Relaxed surfaces of C19Zr16Sc8Mg7Ba2 (P-3m1)

Miller indices refer to the conventional cell with roughly a = 6.7 Å, c = 23.9 Å. A slab's termination, or an adsorbate's site, needn't be the most stable one. Unless it was free, the lattice is the bulk crystal's, which may come from another functional.

A (0001) slab with Ba2Mg7 beyond the crystal's formula (Ba4C19Mg14Sc8Zr16), relaxed in r2SCAN:
61
Lattice="6.6822 0 0 -3.3411 5.7869 0 0 0 44.6626" pbc="T T F"
Mg 1.662 0.96 7.901
Mg 5.02 0.96 7.901
Mg 3.341 3.867 7.901
Ba 0 3.858 9.623
Mg 0 0 10.499
Ba 3.341 1.929 11.366
Mg 0 1.942 13.016
Mg -1.659 4.816 13.016
Mg 1.659 4.816 13.016
Sc 1.669 0.964 15.727
Sc 5.013 0.964 15.727
Sc 0 3.858 15.729
Sc 3.341 3.86 15.727
C 0 1.933 16.845
C 3.341 1.929 16.837
C -1.667 4.821 16.845
C 1.667 4.821 16.845
Zr 0 0 18.311
Zr 3.341 0.01 18.282
Zr 1.679 2.889 18.282
Zr 5.003 2.889 18.282
C 1.66 0.958 19.61
C 5.022 0.958 19.61
C 0 3.858 19.646
C 3.341 3.87 19.61
Zr 0 1.985 20.94
Zr -1.622 4.794 20.94
Zr 1.622 4.794 20.94
Zr 3.341 1.929 20.996
C 3.341 0 22.331
C -1.671 2.893 22.331
C 1.671 2.893 22.331
Zr 1.719 0.993 23.723
Zr 4.963 0.993 23.723
Zr 3.341 3.802 23.723
Zr 0 3.858 23.667
C 3.341 1.929 25.017
C 0 1.917 25.053
C -1.681 4.829 25.053
C 1.681 4.829 25.053
Zr 0 0 26.352
Zr -1.662 2.898 26.38
Zr 1.662 2.898 26.38
Zr 0 5.777 26.38
C 1.674 0.966 27.818
C 5.008 0.966 27.818
C 0 3.858 27.826
C 3.341 3.854 27.818
Sc 0 1.927 28.936
Sc 3.341 1.929 28.934
Sc -1.672 4.823 28.936
Sc 1.672 4.823 28.936
Mg 1.682 0.971 31.647
Mg 5 0.971 31.647
Mg 3.341 3.844 31.647
Ba 0 3.858 33.296
Mg 0 0 34.164
Ba 3.341 1.929 35.04
Mg 0 1.919 36.762
Mg -1.679 4.827 36.762
Mg 1.679 4.827 36.762
